Relaxed crystal structures

Te2Se (C2), relaxed in r2SCAN+D3:
{"group": "C2", "cell": {"a": 7.506, "b": 4.479, "c": 5.621, "beta": 91.17}, "sites": [["Se", "2a", 0, 0.25, 0], ["Te", "4c", 0.1335, 0.8882, 0.3272]]}

Te3Se (P3121), relaxed in r2SCAN+rVV10:
{"group": "P3_121", "cell": {"a": 4.42, "c": 22.861}, "sites": [["Se", "3a", 0.2158, 0, "1/3"], ["Te", "3b", 0.2712, 0, "5/6"], ["Te", "6c", -0.0134, 0.262, 0.4134]]}

Te4Se (P3121), relaxed in r2SCAN+rVV10:
{"group": "P3_121", "cell": {"a": 4.431, "c": 28.805}, "sites": [["Se", "3a", 0.2155, 0, "1/3"], ["Te", "6c", 0.723, 0.7348, 0.3967], ["Te", "6c", -0.0037, 0.2634, 0.4652]]}

Te3Se (P3121), relaxed in r2SCAN+rVV10:
{"group": "P3_121", "cell": {"a": 8.884, "c": 5.731}, "sites": [["Te", "3a", 0.1336, 0, "1/3"], ["Se", "3a", 0.6179, 0, "1/3"], ["Te", "6c", 0.1293, 0.5044, 0.3427]]}

Te2Se (P31), relaxed in r2SCAN+rVV10:
{"group": "P3_1", "cell": {"a": 7.651, "c": 5.673}, "sites": [["Se", "3a", 0.7415, 0.5957, 0.3333], ["Te", "3a", 0.7564, 0.8466, 0.6525], ["Te", "3a", 0.489, 0.5799, 0.0022]]}

Te3Se (C2), relaxed in r2SCAN+rVV10:
{"group": "C2", "cell": {"a": 7.566, "b": 4.46, "c": 22.864, "beta": 90.73}, "sites": [["Se", "2a", 0, 0.25, 0], ["Te", "4c", 0.1328, 0.8871, 0.0803], ["Te", "4c", 0.866, 0.8874, 0.1654], ["Se", "4c", -0.0007, 0.251, 0.2457], ["Te", "4c", 0.1321, 0.8909, 0.3259], ["Te", "4c", 0.8651, 0.8979, 0.412], ["Te", "2b", 0, 0.2949, 0.5]]}

Te3Se (P3m1), relaxed in r2SCAN+rVV10:
{"group": "P3m1", "cell": {"a": 4.118, "c": 25.234}, "sites": [["Se", "1c", "2/3", "1/3", 0], ["Te", "1a", 0, 0, 0.0634], ["Te", "1b", "1/3", "2/3", 0.1369], ["Se", "1c", "2/3", "1/3", 0.2462], ["Te", "1a", 0, 0, 0.3092], ["Te", "1b", "1/3", "2/3", 0.3829], ["Se", "1c", "2/3", "1/3", 0.4923], ["Te", "1a", 0, 0, 0.5552], ["Te", "1b", "1/3", "2/3", 0.6292], ["Te", "1c", "2/3", "1/3", 0.7456], ["Te", "1a", 0, 0, 0.8201], ["Te", "1b", "1/3", "2/3", 0.894]]}
